Relaxed crystal structures

CdZnTe2 (P-4m2), relaxed in HSE06+D3:
{"group": "P-4m2", "cell": {"a": 4.403, "c": 6.275}, "sites": [["Cd", "1a", 0, 0, 0], ["Zn", "1c", 0.5, 0.5, 0.5], ["Te", "2g", 0, 0.5, 0.2694]]}

ZnTe (P63mc), relaxed in HSE06+D3:
{"group": "P6_3mc", "cell": {"a": 4.262, "c": 7.013}, "sites": [["Zn", "2b", "1/3", "2/3", 0], ["Te", "2b", "1/3", "2/3", 0.3731]]}

Zn5TeSe4 (I-4m2), relaxed in HSE06+D3:
{"group": "I-4m2", "cell": {"a": 4.042, "c": 28.449}, "sites": [["Zn", "2a", 0, 0, 0], ["Zn", "4e", 0, 0, 0.1937], ["Zn", "4e", 0, 0, 0.4033], ["Te", "2c", 0, 0.5, 0.25], ["Se", "4f", 0, 0.5, 0.0484], ["Se", "4f", 0, 0.5, 0.6452]]}
